Relaxed structures from a DFT study of C on Si's site near the interface of SiO2 on the polar faces of 4H-SiC

They can include metastable forms and reference structures, such as a clean host or a free molecule. Learned potentials proposed many of the starting structures, and made any amorphous part.

A periodic cell (C92H8O63Si119, charge -2), relaxed in r2SCAN:
282
Lattice="11.0972 0 0 -0.4268 11.089 0 -0.8096 0.6209 25.9901" pbc="T T T"
C 4.059 4.665 0.525
C 4.934 1.669 0.649
C 3.187 7.66 0.639
C 7.955 1.094 0.747
C 6.154 6.901 0.716
C 8.277 9.059 0.71
C 5.31 9.869 0.735
C 10.847 0.139 0.773
C 1.874 2.409 0.762
C 10.014 3.094 0.805
C 0.999 5.335 0.789
C 9.192 6.101 0.838
C 0.19 8.313 0.81
C 2.318 10.589 0.764
C 7.002 3.95 0.854
Si 3.617 2.916 1.246
Si 2.805 5.898 1.255
Si 7.026 10.364 1.275
Si 1.46 0.687 1.39
Si 6.583 2.218 1.387
Si 0.614 3.61 1.427
Si 8.722 4.357 1.423
Si 5.693 5.2 1.388
Si 7.848 7.346 1.367
Si 4.893 8.148 1.387
Si 1.909 8.838 1.355
Si 9.985 9.52 1.386
Si 4.044 11.073 1.369
Si 9.628 1.401 1.508
Si -0.209 6.611 1.463
C 3.598 2.871 3.143
C 2.894 5.847 3.215
C 7.884 7.341 3.24
C 4.928 8.239 3.174
C 1.919 8.825 3.235
C 7.064 10.358 3.187
C 4.024 11.078 3.241
C 1.458 0.679 3.267
C 9.606 1.419 3.341
C 6.572 2.178 3.262
C 0.635 3.63 3.294
C 8.7 4.393 3.289
C 5.58 5.173 3.282
C -0.172 6.582 3.31
C 10.007 9.534 3.264
Si 6.168 0.447 3.845
Si 3.179 1.189 3.842
Si 6.56 8.596 3.792
Si 3.656 9.307 3.82
Si 0.216 1.923 3.92
Si 8.274 2.653 3.89
Si 5.226 3.443 3.872
Si 2.448 4.161 3.868
Si 10.448 4.854 3.896
Si 7.351 5.639 3.861
Si 1.59 7.074 3.859
Si 9.594 7.808 3.884
Si 0.631 10.029 3.873
Si 8.731 10.775 3.887
C 4.255 5.585 4.07
C 4.41 6.187 5.548
C 6.593 8.554 5.71
C 3.6 9.293 5.733
C 6.167 0.398 5.751
C 3.175 1.156 5.76
C 0.188 1.883 5.803
C 8.288 2.625 5.779
C 5.305 3.335 5.768
C 2.313 4.085 5.769
C 10.433 4.844 5.782
C 7.421 5.59 5.758
C 1.501 7.061 5.76
C 9.583 7.799 5.772
C 0.618 10.019 5.776
C 8.719 10.748 5.777
Si 4.865 7.99 6.205
Si 5.703 5.069 6.339
Si 7.851 7.322 6.342
Si 1.476 0.657 6.392
Si 9.568 1.385 6.377
Si 6.577 2.112 6.37
Si 3.601 2.872 6.389
Si 0.623 3.611 6.382
Si 8.713 4.359 6.362
Si 2.757 5.798 6.365
Si -0.213 6.573 6.36
Si 1.916 8.787 6.369
Si 10.006 9.524 6.385
Si 7.004 10.253 6.371
Si 4.032 11 6.364
C 5.713 5.093 8.24
C -0.219 6.57 8.25
C 7.855 7.32 8.234
C 4.872 8.018 8.197
C 1.471 0.656 8.296
C 9.567 1.377 8.263
C 6.575 2.107 8.267
C 3.604 2.863 8.3
C 0.628 3.612 8.273
C 8.72 4.346 8.254
C 2.753 5.822 8.28
C 1.902 8.785 8.276
C 10.005 9.523 8.283
C 7.007 10.261 8.279
C 4.027 11.001 8.279
Si 10.026 3.093 8.849
Si 6.981 3.843 8.828
Si 9.153 6.103 8.818
Si 7.863 0.897 8.906
Si 4.876 1.629 8.93
Si 1.899 2.386 8.922
Si 4.025 4.59 8.909
Si 1.045 5.332 8.901
Si 6.149 6.816 8.856
Si 3.188 7.547 8.886
Si 0.194 8.289 8.89
Si 8.288 9.03 8.89
Si 5.296 9.745 8.874
Si 2.326 10.507 8.904
Si -0.672 11.253 8.901
C 10.039 3.081 10.72
C 6.975 3.835 10.69
C 9.154 6.107 10.678
C 7.869 0.906 10.828
C 1.898 2.395 10.839
C 4.029 4.594 10.829
C 1.043 5.33 10.824
C 6.156 6.816 10.776
C 3.186 7.553 10.814
C 0.187 8.283 10.793
C 8.289 9.031 10.797
C 5.3 9.761 10.808
C 2.319 10.511 10.805
C -0.676 11.261 10.804
C 4.873 1.633 10.871
Si 8.722 4.342 11.101
Si 1.464 0.66 11.408
Si 9.577 1.411 11.448
Si 6.597 2.149 11.444
Si 5.762 5.081 11.382
Si 2.757 5.831 11.447
Si -0.266 6.549 11.393
Si 7.871 7.286 11.38
Si 4.893 8.044 11.448
Si 1.891 8.784 11.411
Si 10.005 9.529 11.393
Si 7.008 10.261 11.428
Si 3.593 2.886 11.494
Si 0.595 3.609 11.454
Si 4.017 10.979 11.466
C 8.729 4.328 12.83
C 1.469 0.663 13.273
C 5.806 5.069 13.273
C -0.294 6.522 13.306
C 7.891 7.259 13.288
C 1.871 8.783 13.297
C 10.008 9.545 13.272
C 7.011 10.265 13.329
C 9.576 1.44 13.439
C 6.612 2.164 13.388
C 0.557 3.614 13.42
C 2.775 5.846 13.365
C 4.91 8.041 13.407
C 4.014 10.965 13.402
C 3.575 2.907 13.47
Si 7.626 5.427 13.801
Si 8.347 2.867 13.885
Si 10.186 4.781 13.856
Si 4.545 6.287 13.921
Si 1.413 7.06 13.898
Si 9.586 7.802 13.851
Si 0.61 10.03 13.889
Si 8.719 10.765 13.929
Si 6.162 0.415 13.962
Si 3.158 1.132 13.961
Si 0.218 1.861 13.995
Si 5.34 3.4 13.962
Si 2.24 4.183 14.045
Si 6.652 8.514 13.963
Si 3.55 9.203 14.029
C 8.709 4.395 15.156
H 1.255 7.135 15.347
O 9.526 7.935 15.488
O 0.665 10.197 15.543
O 6.058 0.426 15.586
O 2.956 1.01 15.599
O 5.504 3.614 15.601
O 4.782 6.156 15.558
O 6.975 8.555 15.604
O 8.722 10.511 15.568
O 0.426 1.648 15.663
O 1.994 4.471 15.671
O 3.324 8.938 15.656
Si 8.475 9 16.132
Si 1.529 0.532 16.224
H 8.689 4.436 16.242
Si 5.183 4.906 16.52
Si 6.214 0.75 17.144
H 10.392 1.746 17.073
Si 2.4 5.127 17.103
O 2.444 6.744 17.106
Si 3.079 8.242 17.113
O 7.439 1.788 17.323
O 3.881 4.565 17.419
O 6.276 5.279 17.65
O 4.874 1.462 17.735
O 8.746 8.959 17.702
O 4.543 8.177 17.788
O 1.227 11.498 17.827
O 10.01 1.535 17.938
O 6.07 10.412 17.877
O 2.094 9.1 18.075
O 1.502 4.584 18.336
Si 8.605 2.158 18.383
O 8.726 3.781 18.514
Si 5.572 9.069 18.643
O 8.948 6.487 18.703
Si 8.389 7.994 18.944
Si 1.48 10.324 18.946
Si 4.552 2.215 19.14
O 6.776 8.07 19.052
Si 5.884 5.036 19.246
O 2.993 2.608 19.286
O 5.493 3.48 19.405
Si 8.706 5.08 19.487
O 0.061 10.018 19.646
Si 1.886 3.715 19.669
H 4.833 5.931 19.718
O 8.169 1.462 19.775
O 4.839 9.548 19.985
O 7.227 5.231 20.13
O 0.529 3.008 20.202
O 2.505 10.673 20.172
O 4.974 1.157 20.274
O 9.046 8.599 20.274
O 9.804 4.875 20.644
Si 4.059 10.767 20.684
Si -1.002 9.698 20.827
O 2.441 4.665 20.883
Si 8.669 1.178 21.286
Si -0.508 3.616 21.31
O 9.254 10.996 21.302
O 9.529 2.486 21.726
O 1.062 6.712 21.753
O -0.22 9.032 22.07
O 7.34 0.956 22.192
Si 1.67 5.268 22.195
O 4.529 10.684 22.225
O 0.425 4.232 22.497
Si 0.223 7.654 22.779
Si 5.624 11.552 23.082
O 10.001 6.812 23.227
O 2.548 5.529 23.515
O 5.212 1.604 23.814
O 1.182 7.945 24.04
O 8.886 4.494 24.109
O 4.115 3.735 24.232
O 9.748 2.059 24.329
O 5.081 6.027 24.32
O 3.95 8.221 24.267
O 6.682 8.276 24.292
O 2.377 10.145 24.331
O 8.719 10.402 24.337
O 6.188 10.686 24.295
O 0.002 11.288 24.334
O 2.633 1.611 24.367
Si 9.635 5.908 24.519
Si 3.689 5.21 24.648
Si 4.082 2.24 24.771
Si 2.465 8.597 24.799
Si 5.322 7.546 24.857
Si 7.326 9.694 24.858
Si 1.503 11.352 24.921
Si 9.634 11.657 24.909
Si 8.802 3.166 25.074
O 7.427 2.218 25.331
O -0.042 5.724 25.325
O 8.572 6.786 25.374
H 4.473 10.551 25.637
H 0.963 3.047 25.659
H 6.191 4.594 25.749
H -0.644 8.877 25.706

A periodic cell (C92H8O63Si119, charge -1, net moment 1 μB), relaxed in r2SCAN:
282
Lattice="11.0972 0 0 -0.4268 11.089 0 -0.8096 0.6209 25.9901" pbc="T T T"
C 4.085 4.618 0.525
C 3.18 7.607 0.647
C 7.981 1.001 0.74
C 4.948 1.605 0.653
C 7.071 3.85 0.727
C 6.168 6.828 0.72
C 8.286 9 0.708
C 10.867 0.088 0.764
C 1.908 2.367 0.763
C 10.05 3.026 0.796
C 1.012 5.294 0.792
C 9.206 6.043 0.826
C 0.193 8.269 0.808
C 2.328 10.543 0.765
C 5.305 9.751 0.854
Si 3.647 2.886 1.246
Si 6.623 2.15 1.341
Si 5.783 5.08 1.337
Si 2.822 5.852 1.252
Si 7.037 10.278 1.294
Si 1.473 0.649 1.382
Si 0.638 3.567 1.404
Si 8.757 4.288 1.39
Si 7.86 7.29 1.363
Si 4.871 8.003 1.415
Si 1.9 8.804 1.354
Si 9.99 9.478 1.381
Si 4.045 11.015 1.378
Si 9.649 1.34 1.5
Si -0.209 6.57 1.458
C 5.843 4.994 3.147
C 6.619 2.092 3.227
C 3.645 2.892 3.164
C 7.879 7.287 3.238
C 1.886 8.818 3.238
C 7.013 10.244 3.21
C 1.476 0.668 3.262
C 9.618 1.365 3.334
C 0.681 3.63 3.277
C 8.787 4.328 3.26
C 2.895 5.951 3.259
C -0.207 6.569 3.304
C 4.768 7.919 3.324
C 9.996 9.507 3.262
C 4.033 11.02 3.251
Si 5.354 3.391 3.801
Si 2.423 4.165 3.843
Si 7.425 5.545 3.815
Si 6.175 0.396 3.856
Si 3.195 1.182 3.854
Si 0.231 1.904 3.918
Si 8.309 2.615 3.874
Si 10.471 4.836 3.889
Si 1.509 7.093 3.877
Si 9.575 7.787 3.888
Si 6.549 8.481 3.853
Si 3.582 9.292 3.88
Si 0.608 10.03 3.879
Si 8.715 10.723 3.898
C 4.134 6.644 3.988
C 4.375 6.412 5.543
C 5.309 3.374 5.717
C 2.347 4.134 5.748
C 7.441 5.593 5.721
C 6.574 8.555 5.747
C 6.162 0.412 5.754
C 3.176 1.182 5.761
C 0.197 1.902 5.795
C 8.294 2.628 5.762
C 10.441 4.851 5.772
C 1.461 7.093 5.764
C 9.569 7.809 5.773
C 3.582 9.327 5.77
C 0.607 10.038 5.778
C 8.714 10.752 5.781
Si 5.693 5.139 6.233
Si 4.852 8.078 6.342
Si 1.475 0.676 6.399
Si 9.572 1.397 6.376
Si 6.577 2.143 6.358
Si 3.618 2.901 6.374
Si 0.639 3.635 6.375
Si 8.716 4.364 6.354
Si 2.744 5.87 6.354
Si -0.235 6.583 6.372
Si 7.85 7.316 6.351
Si 1.89 8.81 6.395
Si 9.998 9.532 6.396
Si 7.003 10.272 6.387
Si 4.026 11.038 6.386
C 6.57 2.136 8.25
C 8.718 4.365 8.241
C 5.695 5.137 8.177
C 7.849 7.336 8.235
C 4.867 8.068 8.25
C 1.469 0.679 8.294
C 9.567 1.397 8.255
C 3.606 2.893 8.282
C 0.635 3.636 8.259
C 2.751 5.857 8.265
C -0.228 6.589 8.252
C 1.891 8.809 8.288
C 9.999 9.542 8.285
C 7.002 10.285 8.285
C 4.022 11.031 8.289
Si 10.026 3.115 8.842
Si 6.968 3.879 8.799
Si 9.147 6.12 8.822
Si 7.862 0.927 8.905
Si 4.873 1.662 8.93
Si 1.902 2.411 8.918
Si 4.024 4.623 8.891
Si 1.043 5.356 8.899
Si 6.145 6.836 8.862
Si 3.174 7.575 8.909
Si 0.184 8.308 8.902
Si 8.283 9.05 8.897
Si 5.295 9.789 8.909
Si 2.32 10.533 8.916
Si -0.675 11.274 8.905
C 10.037 3.104 10.71
C 6.965 3.865 10.666
C 9.148 6.128 10.676
C 7.865 0.932 10.822
C 1.895 2.418 10.831
C 4.025 4.62 10.813
C 1.04 5.352 10.818
C 6.15 6.838 10.773
C 3.179 7.577 10.821
C 0.18 8.304 10.797
C 8.283 9.053 10.798
C 5.296 9.791 10.822
C 2.314 10.534 10.809
C -0.68 11.283 10.802
C 4.868 1.659 10.866
Si 8.714 4.363 11.094
Si 1.46 0.685 11.411
Si 9.574 1.435 11.449
Si 6.592 2.177 11.438
Si 5.755 5.103 11.379
Si 2.752 5.852 11.449
Si -0.271 6.569 11.396
Si 7.866 7.307 11.383
Si 1.884 8.808 11.421
Si 10 9.551 11.399
Si 7.007 10.288 11.436
Si 3.589 2.912 11.492
Si 0.591 3.631 11.452
Si 4.888 8.067 11.456
Si 4.01 11.007 11.476
C 8.721 4.345 12.822
C 1.463 0.685 13.273
C 5.8 5.089 13.267
C -0.299 6.541 13.302
C 7.885 7.279 13.286
C 1.865 8.804 13.3
C 10.003 9.566 13.273
C 7.008 10.288 13.331
C 9.57 1.46 13.436
C 6.606 2.186 13.379
C 0.551 3.634 13.414
C 2.77 5.866 13.362
C 4.906 8.062 13.407
C 4.008 10.989 13.405
C 3.57 2.93 13.463
Si 7.62 5.446 13.797
Si 8.34 2.887 13.882
Si 10.179 4.8 13.851
Si 4.541 6.306 13.923
Si 1.407 7.079 13.9
Si 9.581 7.822 13.851
Si 0.605 10.053 13.892
Si 8.715 10.786 13.935
Si 6.158 0.438 13.963
Si 3.151 1.156 13.965
Si 0.212 1.882 13.998
Si 5.335 3.421 13.959
Si 2.234 4.203 14.045
Si 6.648 8.535 13.965
Si 3.545 9.224 14.034
C 8.703 4.415 15.149
H 1.249 7.151 15.348
O 9.522 7.952 15.485
O 0.66 10.22 15.543
O 6.056 0.451 15.584
O 2.947 1.037 15.6
O 5.502 3.63 15.596
O 4.781 6.17 15.556
O 6.973 8.573 15.603
O 8.72 10.528 15.571
O 0.418 1.668 15.664
O 1.985 4.486 15.668
O 3.321 8.951 15.657
Si 8.473 9.015 16.136
Si 1.522 0.553 16.228
H 8.684 4.457 16.236
Si 5.179 4.92 16.521
Si 6.212 0.754 17.147
H 10.381 1.75 17.095
Si 2.393 5.137 17.104
O 2.436 6.754 17.102
Si 3.074 8.251 17.115
O 7.434 1.792 17.334
O 3.875 4.574 17.414
O 4.87 1.456 17.745
O 6.271 5.287 17.651
O 8.746 8.963 17.704
O 4.536 8.181 17.79
O 1.218 11.509 17.831
O 6.071 10.409 17.863
O 10.002 1.527 17.958
O 2.088 9.111 18.071
O 1.499 4.589 18.337
Si 8.597 2.153 18.4
O 8.721 3.776 18.531
Si 5.572 9.071 18.639
O 8.947 6.487 18.707
Si 8.386 7.994 18.943
Si 1.477 10.332 18.946
O 6.773 8.07 19.048
Si 4.549 2.218 19.145
Si 5.878 5.043 19.247
O 2.986 2.604 19.28
O 5.485 3.487 19.403
Si 8.699 5.081 19.495
Si 1.88 3.71 19.663
H 4.826 5.937 19.719
O 0.064 10.018 19.654
O 8.156 1.45 19.791
O 4.847 9.561 19.983
O 7.22 5.237 20.135
O 0.52 3.008 20.199
O 2.506 10.679 20.171
O 4.97 1.169 20.291
O 9.041 8.6 20.275
O 9.795 4.876 20.656
Si 4.059 10.773 20.681
Si -1.002 9.692 20.827
O 2.444 4.65 20.885
Si 8.669 1.166 21.296
Si -0.516 3.612 21.308
O 9.263 10.992 21.318
O 9.52 2.482 21.732
O 1.075 6.701 21.756
O -0.227 9.013 22.074
O 7.354 0.921 22.224
Si 1.671 5.251 22.192
O 4.521 10.677 22.228
O 0.422 4.223 22.5
Si 0.221 7.635 22.772
Si 5.627 11.514 23.093
O 10.01 6.776 23.226
O 2.548 5.509 23.52
O 5.235 1.57 23.848
O 1.172 7.928 24.047
O 8.912 4.441 24.121
O 4.092 3.685 24.231
O 9.817 2.011 24.314
O 5.09 5.972 24.315
O 3.956 8.164 24.285
O 6.69 8.221 24.296
O 8.707 10.365 24.333
O 6.154 10.622 24.315
O 0.016 11.19 24.34
O 2.629 1.561 24.366
O 2.424 10.104 24.359
Si 9.65 5.866 24.511
Si 3.689 5.166 24.639
Si 4.077 2.192 24.769
Si 2.469 8.547 24.795
Si 5.334 7.487 24.852
Si 7.321 9.65 24.852
Si 1.515 11.297 24.918
Si 9.651 11.6 24.895
Si 8.85 3.095 25.062
O 7.512 2.08 25.326
O -0.026 5.697 25.328
O 8.583 6.745 25.365
H 6.323 4.432 25.625
H 1.011 3.004 25.659
H -0.64 8.838 25.703
H 4.448 10.323 25.751

A periodic cell (C92H8O63Si119, charge -1, net moment 1 μB), relaxed in r2SCAN:
282
Lattice="11.0972 0 0 -0.4268 11.089 0 -0.8096 0.6209 25.9901" pbc="T T T"
C 4.056 4.655 0.524
C 3.183 7.647 0.647
C 7.954 1.083 0.738
C 4.928 1.662 0.652
C 6.151 6.889 0.724
C 8.275 9.051 0.708
C 5.307 9.858 0.741
C 10.845 0.131 0.77
C 1.876 2.4 0.766
C 10.006 3.084 0.799
C 0.996 5.328 0.79
C 9.191 6.093 0.834
C 0.188 8.306 0.809
C 2.316 10.579 0.764
C 6.997 3.944 0.856
Si 3.617 2.914 1.247
Si 2.807 5.886 1.249
Si 7.026 10.353 1.268
Si 1.457 0.676 1.386
Si 6.584 2.207 1.368
Si 0.604 3.6 1.403
Si 8.721 4.351 1.415
Si 5.685 5.19 1.381
Si 7.848 7.34 1.363
Si 4.889 8.138 1.38
Si 1.904 8.83 1.354
Si 9.983 9.513 1.382
Si 4.039 11.063 1.365
Si 9.627 1.39 1.5
Si -0.213 6.606 1.459
C 6.583 2.169 3.248
C 3.599 2.891 3.169
C 7.881 7.333 3.238
C 4.919 8.214 3.181
C 1.919 8.814 3.235
C 7.058 10.351 3.183
C 4.024 11.072 3.24
C 1.46 0.673 3.264
C 9.602 1.411 3.334
C 0.612 3.623 3.276
C 8.695 4.387 3.284
C 5.553 5.178 3.305
C 2.924 5.83 3.256
C -0.171 6.575 3.306
C 10.005 9.528 3.261
Si 6.167 0.435 3.849
Si 2.351 4.121 3.847
Si 6.564 8.592 3.8
Si 3.648 9.305 3.829
Si 3.177 1.181 3.852
Si 0.208 1.905 3.922
Si 8.284 2.648 3.892
Si 5.275 3.387 3.859
Si 10.434 4.858 3.899
Si 7.362 5.636 3.872
Si 1.579 7.075 3.873
Si 9.594 7.806 3.887
Si 0.628 10.023 3.876
Si 8.729 10.767 3.889
C 4.34 5.905 3.985
C 4.422 6.229 5.54
C 6.166 0.402 5.749
C 6.593 8.556 5.713
C 3.601 9.295 5.737
C 3.175 1.157 5.761
C 0.19 1.885 5.799
C 8.288 2.626 5.775
C 5.302 3.343 5.755
C 2.321 4.09 5.75
C 10.435 4.844 5.779
C 7.427 5.591 5.758
C 1.498 7.065 5.763
C 9.583 7.8 5.771
C 0.618 10.02 5.775
C 8.719 10.748 5.775
Si 4.871 8.014 6.243
Si 5.708 5.079 6.332
Si 1.475 0.657 6.398
Si 9.569 1.385 6.382
Si 6.578 2.116 6.374
Si 3.602 2.871 6.391
Si 0.625 3.613 6.384
Si 8.716 4.358 6.369
Si 2.759 5.809 6.354
Si -0.216 6.574 6.368
Si 7.854 7.325 6.351
Si 1.913 8.791 6.379
Si 10.006 9.525 6.39
Si 7.006 10.258 6.378
Si 4.032 11.004 6.373
C 5.711 5.099 8.227
C -0.218 6.573 8.249
C 7.857 7.323 8.234
C 4.874 8.024 8.202
C 1.471 0.659 8.294
C 9.568 1.381 8.261
C 6.575 2.112 8.262
C 3.605 2.868 8.293
C 0.633 3.615 8.266
C 8.722 4.349 8.252
C 2.759 5.826 8.265
C 1.903 8.788 8.277
C 10.005 9.526 8.282
C 7.008 10.265 8.278
C 4.028 11.005 8.279
Si 6.982 3.848 8.827
Si 9.155 6.106 8.823
Si 7.864 0.902 8.91
Si 4.877 1.634 8.934
Si 1.901 2.388 8.925
Si 10.028 3.096 8.851
Si 4.026 4.594 8.909
Si 1.048 5.336 8.901
Si 6.152 6.818 8.862
Si 3.187 7.55 8.891
Si 0.194 8.292 8.896
Si 8.289 9.034 8.896
Si 5.298 9.753 8.884
Si 2.326 10.51 8.909
Si -0.672 11.255 8.905
C 10.042 3.085 10.716
C 6.975 3.839 10.685
C 9.155 6.11 10.677
C 7.87 0.91 10.826
C 1.899 2.398 10.835
C 4.03 4.597 10.823
C 1.046 5.333 10.819
C 6.157 6.819 10.774
C 3.187 7.556 10.811
C 0.187 8.286 10.792
C 8.29 9.035 10.797
C 5.301 9.765 10.808
C 2.32 10.514 10.804
C -0.675 11.264 10.803
C 4.873 1.637 10.868
Si 8.722 4.346 11.102
Si 1.465 0.664 11.411
Si 6.598 2.153 11.447
Si 5.763 5.084 11.384
Si 2.758 5.834 11.45
Si -0.264 6.552 11.396
Si 7.872 7.289 11.383
Si 1.892 8.787 11.414
Si 10.006 9.532 11.397
Si 7.01 10.265 11.432
Si 9.578 1.415 11.452
Si 3.594 2.889 11.497
Si 0.596 3.612 11.456
Si 4.894 8.047 11.453
Si 4.017 10.982 11.47
C 8.73 4.33 12.829
C 1.47 0.666 13.271
C 5.807 5.071 13.271
C -0.293 6.524 13.304
C 7.891 7.262 13.287
C 1.872 8.786 13.296
C 10.009 9.548 13.271
C 7.011 10.269 13.328
C 9.577 1.443 13.437
C 6.612 2.167 13.386
C 0.558 3.617 13.417
C 2.776 5.849 13.362
C 4.911 8.044 13.405
C 4.015 10.969 13.401
C 3.576 2.91 13.467
Si 7.627 5.43 13.802
Si 8.347 2.87 13.886
Si 10.186 4.784 13.856
Si 4.546 6.29 13.923
Si 1.413 7.063 13.899
Si 9.587 7.805 13.852
Si 0.611 10.034 13.89
Si 8.72 10.768 13.931
Si 6.163 0.418 13.964
Si 3.158 1.136 13.963
Si 0.219 1.864 13.996
Si 5.341 3.404 13.963
Si 2.241 4.186 14.047
Si 6.653 8.517 13.965
Si 3.551 9.206 14.032
C 8.71 4.399 15.155
H 1.255 7.137 15.348
O 9.527 7.938 15.487
O 0.666 10.202 15.541
O 6.057 0.43 15.585
O 2.956 1.015 15.597
O 5.506 3.617 15.599
O 4.784 6.157 15.557
O 6.977 8.558 15.603
O 8.724 10.514 15.567
O 0.427 1.652 15.661
O 1.992 4.474 15.669
O 3.324 8.938 15.655
Si 8.476 9.003 16.135
Si 1.53 0.536 16.225
H 8.69 4.441 16.241
Si 5.184 4.908 16.522
Si 6.216 0.75 17.145
H 10.393 1.748 17.083
Si 2.398 5.128 17.104
O 2.443 6.745 17.103
Si 3.078 8.243 17.115
O 7.441 1.787 17.321
O 3.88 4.564 17.417
O 4.876 1.459 17.739
O 6.276 5.28 17.651
O 8.748 8.961 17.703
O 4.542 8.178 17.789
O 1.226 11.501 17.828
O 10.011 1.533 17.946
O 6.073 10.409 17.873
O 2.091 9.102 18.073
O 1.502 4.582 18.336
Si 8.604 2.158 18.384
O 8.726 3.781 18.514
Si 5.574 9.068 18.642
O 8.951 6.488 18.703
Si 8.39 7.994 18.944
Si 1.479 10.326 18.945
Si 4.555 2.216 19.142
O 6.777 8.068 19.051
Si 5.885 5.038 19.248
O 2.994 2.606 19.287
O 5.494 3.482 19.406
Si 8.706 5.081 19.486
O 0.062 10.022 19.649
Si 1.886 3.711 19.666
H 4.833 5.933 19.719
O 8.165 1.463 19.778
O 4.845 9.55 19.987
O 7.228 5.232 20.132
O 0.53 3.005 20.205
O 2.506 10.673 20.171
O 4.975 1.159 20.28
O 9.048 8.598 20.276
O 9.804 4.875 20.644
Si 4.06 10.768 20.679
Si -1.004 9.7 20.824
O 2.441 4.662 20.884
Si 8.668 1.179 21.285
Si -0.511 3.614 21.306
O 9.251 10.996 21.308
O 9.527 2.485 21.732
O 1.066 6.714 21.754
O -0.222 9.036 22.074
O 7.342 0.955 22.202
Si 1.665 5.266 22.188
O 4.524 10.682 22.226
O 0.42 4.234 22.499
Si 0.221 7.656 22.771
Si 5.622 11.543 23.076
O 10.002 6.81 23.227
O 2.543 5.526 23.516
O 5.213 1.588 23.83
O 1.172 7.939 24.047
O 8.885 4.492 24.112
O 4.11 3.724 24.235
O 9.75 2.051 24.331
O 5.082 6.011 24.329
O 3.947 8.205 24.278
O 6.681 8.259 24.302
O 2.384 10.135 24.343
O 8.716 10.391 24.339
O 6.181 10.671 24.295
O 0.001 11.271 24.335
O 2.625 1.602 24.372
Si 9.639 5.904 24.512
Si 3.683 5.2 24.636
Si 4.076 2.227 24.766
Si 2.458 8.583 24.797
Si 5.321 7.532 24.857
Si 7.323 9.685 24.851
Si 1.5 11.339 24.918
Si 9.633 11.646 24.901
Si 8.799 3.157 25.062
O 7.423 2.21 25.327
O -0.038 5.714 25.327
O 8.581 6.784 25.375
H 4.468 10.529 25.641
H 0.981 3.033 25.662
H -0.644 8.871 25.704
H 6.18 4.599 25.751
